Relaxed structures: Co3Rh on amorphous Al2O3

The learned potential PET-MAD made the oxide and the electrode by melting and quenching. DFT then relaxed the atoms toward forces of 0.1 eV/Å.

A periodic stack of oxide and electrode (Al58Co77O87Rh26), relaxed in r2SCAN:
248
Lattice="10.5 0 0 0 10.5 0 0 0 27.2177" pbc="T T T"
Al 2.937 9.136 0.04
O 4.307 10.137 0.083
O 8.73 2.311 0.176
O 0.717 6.537 0.286
Al 1.451 2.934 0.387
O 6.325 6.677 0.381
O 8.779 8.275 0.477
Al 8.214 10.053 0.509
O 3.099 2.269 0.674
O 8.941 5.725 0.67
Al 4.541 1.174 0.813
Al 5.037 5.718 1.121
O 0.057 3.799 1.183
O 0.639 1.22 1.288
Al 7.394 7.645 1.374
O 1.968 8.991 1.419
O 3.433 6.292 1.491
O 6.824 9.26 1.563
Al 10.426 5.513 1.73
Al 9.114 2.211 1.931
O 8.454 0.522 2.023
O 5.599 1.154 2.241
O 5.775 4.883 2.426
O 7.77 3.292 2.51
O 1.108 6.116 2.927
O 7.389 6.891 2.944
Al 6.8 10.416 2.891
Al 0.615 0.819 3.003
Al 7.643 5.054 3.022
Al 2.808 6.426 3.119
Al 1.865 9.197 3.079
Al 6.359 2.437 3.198
O 9.39 5.313 3.303
O 10.186 2.212 3.467
O 0.139 9.645 3.508
O 2.262 0.385 3.592
O 3.341 5.005 4.006
O 2.702 7.974 3.982
Al 5.18 4.911 4.112
O 5.968 9.288 4.123
O 7.144 1.183 4.214
O 5.092 3.091 4.223
Al 0.083 5.966 4.405
Al 6.796 7.686 4.448
O 5.224 6.668 4.551
O 6.986 4.75 4.663
O 8.434 8.374 5.035
Al 10.471 2.871 5.116
Al 10.088 9.104 5.133
O 0.759 4.544 5.284
O 0.418 7.433 5.309
Al 2.277 0.613 5.389
O 4.064 0.793 5.644
Al 2.542 4.729 5.571
Al 5.149 9.863 5.605
O 1.248 1.911 5.689
Al 4.765 2.435 5.815
O 8.846 2.751 5.804
Al 2.197 7.953 5.777
Al 7.79 1.23 5.867
O 1.415 9.6 5.933
Al 7.578 3.968 6.11
O 2.91 6.36 6.214
O 9.133 10.44 6.183
O 3.533 3.543 6.347
Al 4.705 6.947 6.26
O 4.01 8.65 6.285
O 6.551 7.739 6.388
O 6.427 2.602 6.512
O 6.591 10.421 6.499
Al 7.837 9.094 6.637
O 8.298 5.244 7.036
O 5.544 5.578 7.045
Al 7.098 6.439 7.567
Co 1.156 9.285 8.014
Co 3.476 3.615 8.27
Co 1.242 4.834 8.276
Co 9.372 0.132 8.402
Co 3.596 9.68 8.405
Co 5.903 2.56 8.53
Rh 6.37 0.077 8.837
Co 9.073 4.65 8.825
Co 5.096 5.253 8.876
Rh 1.479 0.902 9.053
Rh 9.736 7.008 9.057
Co 1.739 7.302 9.081
Co 8.026 8.811 9.101
Co 3.936 1.534 9.344
Co 10.391 2.808 9.275
Co 8.137 1.945 9.405
Rh 4.383 7.659 9.59
Co 7.102 4.022 9.797
Co 3.014 5.526 9.812
Rh 6.964 6.579 9.955
Co 10.413 9.268 10.024
Co 0.514 5.053 10.317
Rh 2.306 3.136 10.377
Co 4.743 3.636 10.44
Co 2.306 9.197 10.378
Co 4.664 10.245 10.503
Rh 9.897 0.907 10.927
Co 6.175 1.764 10.929
Co 7.618 10.337 11.134
Co 8.871 5.495 11.19
Co 8.608 7.997 11.215
Co 6.028 8.531 11.256
Co 2.028 0.784 11.448
Rh 0.579 7.296 11.363
Co 4.87 6.064 11.523
Co 0.238 3.131 11.621
Rh 8.338 2.975 11.772
Co 6.455 4.446 11.936
Co 3.104 7.503 11.884
Co 4.071 1.731 12.034
Co 2.346 5.131 12.002
Co 3.783 9.621 12.441
Co 7.04 6.664 12.568
Co 9.739 9.476 12.649
Co 4.227 4.006 12.736
Co 0.134 5.188 12.791
Co 1.517 9.255 12.792
Co 2.1 2.818 12.97
Co 0.457 1.086 13.19
Co 7.431 8.924 13.216
Rh 5.716 0.232 13.362
Rh 8.374 0.983 13.39
Co 9.335 7.159 13.356
Co 5.223 7.92 13.404
Co 6.317 2.614 13.544
Co 8.327 4.951 13.564
Co 1.577 6.803 13.588
Co 3.736 6.093 13.841
Co 2.889 0.65 13.95
Rh 10.009 3.209 14.044
Rh 5.942 4.983 14.352
Co 1.968 4.517 14.524
Co 4.008 2.619 14.582
Rh 3.12 8.746 14.753
Co 0.382 8.061 14.916
Co 0.806 10.24 14.963
Rh 7.532 6.974 15.148
Rh 8.859 9.452 15.096
Rh 10.202 5.617 15.303
Co 7.915 3.483 15.401
Co 6.109 9.111 15.363
Rh 1.486 2.19 15.454
Co 9.586 1.341 15.589
Co 4.969 7.025 15.653
Co 4.606 0.522 15.77
Rh 7.14 0.997 15.813
Co 3.985 4.643 15.957
Co 5.714 2.973 16.143
Rh 2.374 6.512 16.052
Co 2.435 0.137 16.56
Co 9.424 7.698 16.748
Co 6.197 5.252 16.817
Co 1.852 4.213 16.946
Rh 9.969 3.506 17.044
Co 1.314 8.546 16.955
Rh 3.498 2.378 17.206
Co 10.441 10.387 17.227
Rh 4.006 8.762 17.274
Rh 8.434 5.645 17.52
Rh 6.54 7.679 17.549
Co 8.199 9.611 17.46
Co 5.983 10.166 17.607
Co 7.484 3.457 17.736
Co 8.764 1.457 17.811
Co 4.272 6.362 17.789
Co 1.042 1.757 17.932
Rh 0.478 6.046 17.854
Co 5.907 1.82 18.307
Co 4.754 4.131 18.297
Co 3.892 0.434 18.522
Co 2.404 7.601 18.701
Co 10.208 8.588 18.697
Co 1.787 9.99 18.734
Al 6.663 5.752 19.507
O 1.86 6.119 19.806
O 5.985 1.991 20.198
O 4.965 4.723 20.287
O 9.613 7.707 20.266
O 6.66 7.396 20.361
Al 3.425 5.655 20.592
Al 0.521 6.781 20.769
O 7.42 4.766 20.902
Al 8.153 8.149 21.093
Al 6.498 0.562 21.207
Al 6.062 3.496 21.242
O 7.674 9.792 21.22
O 3.882 7.2 21.425
Al 5.373 8.127 21.426
O 10.419 5.296 21.589
O 5.04 9.912 21.625
Al 8.721 5.173 22.04
O 2.614 5.155 22.111
O 1.134 7.683 22.142
O 6.873 1.886 22.394
O 4.121 1.972 22.503
O 8.691 7.076 22.637
Al 4.068 0.18 22.913
O 5.635 4.103 22.898
Al 1.075 4.822 22.888
Al 2.667 6.928 22.9
O 6.137 7.409 22.859
O 8.891 3.864 23.121
Al 5.554 5.769 23.437
O 2.387 0.593 23.523
Al 2.763 2.348 23.619
Al 8.087 2.428 23.553
O 1.228 3.198 23.554
Al 10.36 7.445 23.631
Al 5.39 2.392 23.826
O 3.126 8.64 23.836
O 1.132 6.205 24.024
O 0.112 9.241 24.022
O 4.007 6.283 24.073
O 5.198 0.471 24.238
O 9.433 1.444 24.215
Al 7.45 7.63 24.213
O 7.763 9.462 24.321
Al 1.781 9.694 24.348
O 6.792 5.97 24.703
Al 9.283 10.221 24.742
O 6.886 2.471 24.817
Al 0.021 2.799 24.836
O 3.891 2.916 24.852
Al 4.189 7.746 25.012
O 9.193 7.278 25.109
O 5.775 8.355 25.317
Al 6.263 10.037 25.27
O 9.957 4.193 25.615
O 0.987 1.998 26.093
O 1.803 9.898 26.095
Al 6.456 5.449 26.299
O 3.17 7.548 26.428
O 9.618 10.297 26.478
O 7.085 0.386 26.565
Al 7.073 2.285 26.589
Al 3.927 3.387 26.59
O 4.792 4.972 26.744
O 7.34 4.103 26.755
Al 9.649 7.027 26.799
Al 0.648 0.461 26.921
O 2.343 4.371 26.875
O 5.376 2.375 27.058
Al 9.077 4.062 27.069
Al 2.386 6.108 27.172

A periodic stack of oxide and electrode (Al58Co77O87Rh26), relaxed in r2SCAN:
248
Lattice="10.5 0 0 0 10.5 0 0 0 26.8789" pbc="T T T"
O 9.886 0.866 0.024
O 7.141 2.398 0.269
O 2.404 1.653 0.379
O 6.773 7.518 0.4
O 2.158 9.747 0.454
Al 2.081 7.86 0.668
Al 8.241 1.116 0.832
O 3.969 7.846 0.843
Al 0.331 9.947 0.835
O 5.087 3.58 0.996
Al 6.857 4.123 1.065
O 0.192 3.121 1.161
Al 1.304 4.647 1.206
O 2.032 6.331 1.604
O 0.471 8.301 1.562
Al 2.544 0.566 1.792
O 10.216 5.364 1.852
O 6.502 5.601 2.134
Al 7.054 7.252 2.154
Al 9.582 3.792 2.321
O 0.841 0.415 2.383
Al 4.054 3.348 2.395
O 7.856 3.665 2.432
O 2.537 4.163 2.401
O 8.604 0.718 2.457
Al 10.421 6.964 2.533
Al 4.24 8.207 2.539
O 3.579 1.714 2.85
O 8.668 7.38 2.888
O 5.969 8.486 2.883
O 3.503 9.761 2.88
Al 2.47 5.688 3.346
Al 10.022 1.066 3.392
O 3.874 6.803 3.605
Al 6.851 4.662 3.738
O 9.988 2.842 3.758
O 5.034 4.002 3.753
O 1.041 6.606 3.903
Al 4.031 0.528 4.029
O 5.784 0.535 4.447
O 8.802 5.232 4.486
Al 6.22 9.328 4.464
O 6.62 6.36 4.586
Al 8.341 6.963 4.667
O 2.461 4.384 4.871
O 9.922 0.399 5.048
O 7.245 3.298 4.98
Al 4.976 6.799 5.031
O 7.717 8.776 5.035
Al 8.991 3.607 5.06
Al 4.144 3.998 5.315
O 4.869 8.554 5.395
O 3.194 0.307 5.538
O 9.81 7.718 5.465
Al 6.411 1.868 5.575
Al 0.89 6.983 5.606
Al 9.25 9.373 5.604
O 4.747 2.462 6.027
Al 1.225 3.873 6.091
O 4.551 5.503 6.069
O 2.16 7.999 6.199
O 10.09 2.985 6.299
O 0.632 5.481 6.446
Al 3.408 9.216 6.417
O 7.731 1.176 6.495
Al 9.538 1.221 6.824
Al 3.495 1.463 6.96
O 2.243 2.753 6.981
O 9.456 9.815 7.271
Rh 5.63 9.521 7.915
Rh 4.269 5.876 8.095
Co 0.463 5.841 8.307
Co 1.969 7.956 8.315
Co 7.144 0.905 8.395
Co 1.25 1.572 8.488
Co 6.451 4.949 8.534
Co 8.77 8.421 8.518
Co 0.535 9.763 8.451
Co 6.685 7.413 8.728
Rh 3.117 10.254 8.677
Co 10.28 3.63 8.831
Co 2.287 3.87 8.807
Rh 7.983 3.106 8.86
Co 5.476 2.449 9.17
Co 4.247 7.962 9.186
Co 9.693 1.415 9.529
Rh 8.663 5.728 9.501
Co 2.396 6.113 9.64
Co 0.074 7.563 9.846
Co 3.198 1.944 9.94
Co 7.205 9.634 9.851
Co 4.377 4.361 9.959
Co 5.127 0.298 10.072
Co 9.4 9.845 10.313
Co 1.264 0.053 10.483
Co 0.574 4.986 10.541
Co 5.952 6.186 10.467
Co 0.866 2.584 10.643
Co 6.639 3.883 10.666
Co 3.004 8.945 10.875
Rh 7.54 1.431 10.978
Co 8.174 7.683 10.974
Rh 5.571 8.602 11.202
Co 9.095 3.54 11.266
Co 2.6 4.082 11.299
Co 3.851 6.592 11.312
Co 1.596 7.307 11.607
Rh 4.82 2.286 11.771
Co 7.659 5.538 11.957
Co 10.184 8.646 12.035
Co 10.265 0.861 12.098
Co 9.978 6.124 12.14
Co 2.241 1.575 12.206
Rh 4.938 4.736 12.512
Rh 7.987 9.795 12.477
Rh 4.118 10.377 12.511
Co 1.665 9.848 12.814
Co 6.979 3.245 12.864
Co 0.549 3.42 12.944
Co 5.921 6.892 12.865
Co 2.077 5.567 13.136
Co 6.268 0.909 13.348
Co 3.06 3.388 13.374
Rh 3.429 7.894 13.371
Co 8.895 4.42 13.571
Co 5.99 8.973 13.648
Rh 8.7 1.74 13.666
Rh 8.382 7.37 13.676
Co 0.793 7.702 13.792
Co 6.773 5.305 14.32
Co 3.163 1.341 14.431
Rh 9.963 9.773 14.369
Co 0.783 1.407 14.517
Co 0.193 5.497 14.489
Rh 5.181 2.973 14.609
Co 3.881 5.279 14.718
Co 7.634 9.62 15.113
Rh 4.529 9.999 15.196
Rh 5.152 7.289 15.325
Rh 1.992 9.511 15.302
Co 7.539 3.252 15.359
Co 9.951 3.295 15.351
Rh 1.908 3.671 15.419
Co 2.219 6.971 15.428
Co 6.522 1.069 15.685
Co 9.867 7.398 15.655
Co 8.927 1.155 16.043
Co 8.691 5.223 16.053
Co 7.444 7.209 16.142
Co 5.796 4.955 16.351
Co 2.378 1.394 16.64
Co 0.307 0.045 16.736
Co 3.977 3.19 16.731
Rh 0.659 5.381 16.963
Co 8.985 9.178 16.967
Co 6.14 9.252 16.951
Co 0.311 2.346 17.218
Rh 3.357 5.72 17.154
Rh 3.737 8.445 17.203
Co 6.259 2.78 17.341
Rh 4.624 0.789 17.438
Rh 0.931 8.018 17.364
Co 8.539 2.954 17.538
Co 7.516 0.529 17.809
Co 5.561 6.801 17.799
Co 9.369 6.743 17.946
Co 2.114 3.672 18.043
Co 2.134 10.017 17.978
Rh 7.473 5.167 18.257
Co 7.505 8.074 18.362
Co 4.941 4.438 18.494
Co 9.989 4.265 18.68
Al 3.428 0.511 19.774
O 7.535 0.867 19.905
O 4.717 1.8 19.91
O 2.115 9.831 19.919
O 7.514 8.653 20.121
O 9.975 0.761 20.336
Al 8.896 2.19 20.257
O 2.302 1.949 20.396
O 10.116 3.548 20.428
O 4.8 4.338 20.373
Al 8.633 9.957 20.508
O 4.745 9.967 20.605
Al 5.933 0.807 20.669
Al 3.743 3.002 20.795
Al 7.438 7.004 20.759
Al 0.712 10.133 20.846
O 5.564 7.06 20.977
Al 1.148 3.095 21.104
O 10.043 8.834 21.08
O 7.332 5.202 21.319
O 2.391 4.32 21.352
Al 5.575 5.38 21.445
Al 4.712 8.496 21.519
O 8.402 2.512 22.022
O 8.25 10.118 22.242
O 6.14 1.392 22.276
O 8.028 7.404 22.416
Al 8.274 4.226 22.457
O 3.252 8.475 22.55
O 3.983 2.813 22.6
O 1.121 10.419 22.585
Al 9.273 8.653 22.73
O 0.781 2.678 22.799
Al 3.282 4.401 22.862
O 4.821 5.29 23.048
O 5.631 8.882 22.992
Al 7.777 1.094 23.11
O 9.665 4.875 23.33
Al 1.764 8.947 23.345
O 0.275 8.045 23.619
Al 0.485 1.178 23.666
Al 5.118 1.876 23.674
Al 6.961 8.02 23.696
Al 0.563 4.03 23.906
O 7.35 4.271 24.002
Al 4.203 9.348 24.018
O 2.116 4.914 24.053
O 9.334 0.835 24.18
O 4.044 0.606 24.264
O 8.305 8.826 24.497
O 6.641 1.024 24.572
Al 5.73 4.959 24.61
O 6.554 6.681 24.805
O 2.586 9.307 24.845
O 5.119 3.251 25.018
O 1.428 1.372 25.1
Al 8.809 4.566 25.083
Al 0.099 7.569 25.326
O 10.194 3.459 25.355
O 5.261 8.905 25.459
Al 9.021 10.184 25.544
O 9.363 6.335 25.58
Al 2.637 5.515 25.676
O 4.382 5.912 25.726
Al 2.843 0.453 25.838
Al 6.09 10.433 25.859
O 1.661 6.997 25.973
Al 7.744 6.652 26.131
O 10.262 9.067 26.154
Al 5.118 7.425 26.43
Al 0.842 2.406 26.543
O 1.926 4.203 26.521
O 7.558 4.91 26.486
Al 5.416 2.428 26.578
O 4.796 0.793 26.701
O 7.618 10.26 26.706

A periodic stack of oxide and electrode (Al58Co77O87Rh26), relaxed in r2SCAN:
248
Lattice="10.5 0 0 0 10.5 0 0 0 27.223" pbc="T T T"
O 8.035 8.608 0.124
O 5.748 0.14 0.33
O 0.217 0.775 0.397
O 7.931 1.948 0.529
O 5.443 7.522 0.455
Al 6.156 5.962 0.719
Al 6.328 8.991 0.687
Al 9.09 7.344 0.795
Al 9.429 1.527 1.331
O 4.62 5.105 1.34
Al 3.076 6.099 1.279
Al 1.71 1.467 1.393
Al 1.583 8.817 1.541
O 7.736 6.487 1.613
O 0.083 7.764 1.729
Al 6.74 0.993 1.755
O 2.738 2.849 1.953
O 5.583 2.228 2.119
O 2.88 7.715 2.173
Al 4.452 3.488 2.268
O 1.785 5.304 2.266
O 6.562 9.661 2.345
O 1.833 10.402 2.33
O 0.199 2.163 2.483
O 8.412 0.986 2.715
Al 0.628 6.462 2.918
Al 7.899 6.043 3.279
Al 2.037 3.627 3.395
O 9.646 5.753 3.527
O 6.84 4.76 3.694
O 3.794 4.142 3.793
Al 9.545 1.597 3.927
Al 6.393 8.886 3.875
Al 3.127 7.854 4.014
Al 1.781 0.314 4.064
O 1.243 7.573 4.149
O 7.645 7.61 4.12
O 4.967 7.88 4.187
O 2.292 1.959 4.374
O 0.108 0.297 4.694
O 9.216 3.147 4.689
O 1.162 4.426 4.696
O 2.866 9.553 4.67
Al 9.924 4.78 5.06
O 6.412 10.023 5.221
Al 3.872 4.885 5.336
Al 6.875 4.529 5.411
O 3.298 6.564 5.38
O 4.969 1.872 5.556
O 8.45 0.98 5.748
Al 3.316 2.093 5.83
O 8.339 5.549 5.795
Al 8.14 7.321 5.808
Al 0.614 7.621 5.786
Al 4.983 7.153 5.89
Al 6.525 1.269 5.973
O 5.432 5.386 5.977
O 9.501 8.458 5.963
Al 9.703 10.259 6.219
O 0.353 6.017 6.336
Al 8.925 2.618 6.447
O 7.165 3.055 6.367
O 3.008 3.779 6.43
Al 2.971 9.597 6.452
Al 1.393 4.54 6.597
O 6.64 7.688 6.608
O 2.579 0.777 6.79
O 10.395 3.578 6.761
O 1.549 8.652 6.803
O 4.401 8.675 6.809
Al 6.031 9.32 6.832
O 6.33 0.362 7.569
Co 0.932 0.683 7.894
Co 9.192 1.359 8.721
Co 10.369 3.591 8.705
Rh 7.623 3.663 8.681
Co 1.201 8.546 8.665
Rh 8.934 5.881 8.95
Rh 1.273 5.97 8.865
Co 7.484 10.26 9.088
Co 9.83 9.667 9.2
Rh 5.049 0.255 9.4
Co 5.156 3.463 9.578
Co 2.062 3.741 9.627
Co 6.449 5.795 9.592
Co 2.406 10.226 9.633
Rh 3.849 5.613 9.667
Rh 7.887 8.054 9.863
Co 3.327 1.815 10.021
Co 7.012 1.777 10.055
Rh 0.725 1.598 10.199
Rh 5.219 8.027 10.22
Rh 2.612 7.828 10.418
Co 10.44 7.438 10.476
Co 9.136 2.899 10.554
Co 10.35 4.959 10.66
Co 8.982 0.382 11.017
Co 6.962 3.912 11.183
Co 1.942 5.662 11.4
Co 8.081 6.042 11.372
Rh 0.754 9.727 11.548
Co 5.17 1.679 11.57
Rh 3.6 3.695 11.63
Rh 3.85 10.018 11.607
Rh 6.616 10.08 11.599
Rh 5.388 5.696 11.858
Co 1.09 3.421 12.024
Co 8.917 8.593 11.975
Co 2.24 1.349 12.178
Co 7.762 1.991 12.259
Co 6.6 7.784 12.34
Co 4.003 7.702 12.513
Co 9.278 4.077 12.594
Co 10.055 6.46 12.625
Co 10.282 1.5 12.694
Co 1.613 7.526 12.771
Rh 5.557 3.344 13.409
Co 7.277 5.146 13.417
Co 3.446 5.535 13.416
Co 8.552 10.441 13.427
Co 2.335 9.594 13.628
Co 6.333 1.002 13.748
Co 4.008 1.116 13.723
Co 1.14 5.165 13.803
Co 10.441 8.971 13.799
Co 2.736 3.283 13.934
Co 4.747 9.387 13.891
Rh 8.351 7.355 14.171
Co 0.219 3.121 14.369
Rh 5.571 6.878 14.408
Co 1.701 1.176 14.509
Rh 8.183 2.813 14.491
Co 6.891 9.308 14.598
Co 9.262 5.09 14.762
Co 10.088 0.602 15.035
Co 0.317 6.995 14.992
Rh 2.968 7.497 15.026
Co 4.692 4.621 15.257
Co 7.835 0.684 15.744
Co 3.896 2.303 15.748
Co 5.428 0.49 15.791
Co 2.528 5.075 15.791
Co 6.218 2.783 15.932
Co 1.15 9.123 15.876
Co 3.135 10.35 15.885
Rh 7.046 5.125 15.987
Co 9.214 9.017 15.965
Co 4.9 8.739 16.145
Co 1.642 2.836 16.22
Co 9.699 2.401 16.496
Co 0.212 4.64 16.475
Rh 7.066 7.76 16.503
Co 9.217 6.532 16.8
Co 1.011 0.691 17.016
Rh 4.773 6.359 17.047
Rh 1.269 6.772 17.238
Co 4.195 3.952 17.508
Co 9.323 0.297 17.628
Co 8.632 4.174 17.63
Co 3.076 8.343 17.596
Co 7.698 2.04 17.734
Co 6.823 10.221 17.654
Co 5.387 1.835 17.849
Co 2.918 1.866 17.878
Co 4.41 10.314 17.889
Co 1.99 4.392 18.097
Co 0.366 8.856 18.088
Rh 8.521 8.468 18.405
Co 0.381 2.79 18.465
Co 6.305 3.877 18.5
Rh 7.165 6.144 18.502
Co 5.55 8.335 18.456
Co 2.289 10.204 18.646
Co 3.149 6.245 18.807
Rh 10.194 5.455 18.906
O 10.208 8.881 20.137
Al 7.836 10.002 20.136
Al 7.764 2.147 20.279
O 9.088 0.747 20.36
O 6.406 3.532 20.609
O 6.46 6.163 20.583
O 2.808 6.634 20.645
O 2.1 10.151 20.569
O 4.226 1.461 20.703
O 0.811 1.939 20.689
Al 0.211 0.043 20.788
O 6.712 0.701 20.829
O 4.78 8.855 20.768
O 9.197 6.065 20.903
Al 2.909 8.47 20.857
Al 2.523 1.752 21.086
O 8.775 3.418 21.088
O 3.103 3.644 21.063
Al 7.678 4.945 21.096
Al 4.814 3.09 21.191
Al 9.301 7.809 21.179
Al 5.149 0.079 21.268
Al 6.13 7.707 21.269
O 7.686 8.623 21.349
Al 10.414 3.157 21.645
Al 2.38 5.177 21.625
O 0.672 4.764 21.991
O 0.246 10.175 22.524
O 2.548 8.232 22.589
O 10.152 7.54 22.723
O 2.48 1.429 22.832
Al 9.769 5.786 22.781
O 4.953 2.925 22.945
O 7.872 5.434 22.858
O 5.538 7.359 22.913
O 4.87 0.014 22.968
O 3.308 5.491 23.151
O 10.388 2.476 23.254
Al 3.775 7.206 23.442
Al 0.905 8.628 23.513
Al 0.952 0.907 23.617
Al 4.029 1.532 23.758
Al 6.671 6.292 23.889
Al 4.345 4.228 24.04
O 10.057 5.197 24.47
Al 5.081 9.618 24.525
O 5.5 5.31 24.642
O 1.56 9.932 24.603
O 3.333 3.005 24.786
O 1.335 7.276 24.801
Al 10.252 3.301 24.854
O 3.957 8.207 24.918
O 6.674 9.322 24.989
O 7.877 6.891 25.055
O 4.292 0.528 25.222
O 0.743 1.655 25.309
O 9.697 9.415 25.413
Al 8.146 8.669 25.536
O 8.656 3.508 25.599
Al 8.581 5.371 25.795
Al 0.845 5.863 25.857
Al 2.494 8.021 25.925
Al 2.126 2.633 25.953
O 1.078 4.051 26.001
Al 0.561 10.3 26.092
O 5.618 2.665 26.326
Al 7.222 3.136 26.637
Al 4.678 1.291 26.753
O 9.814 6.203 26.84
O 7.169 4.918 26.926
O 2.371 6.461 26.898
O 2.85 1.546 27.138
O 1.733 9.153 27.052
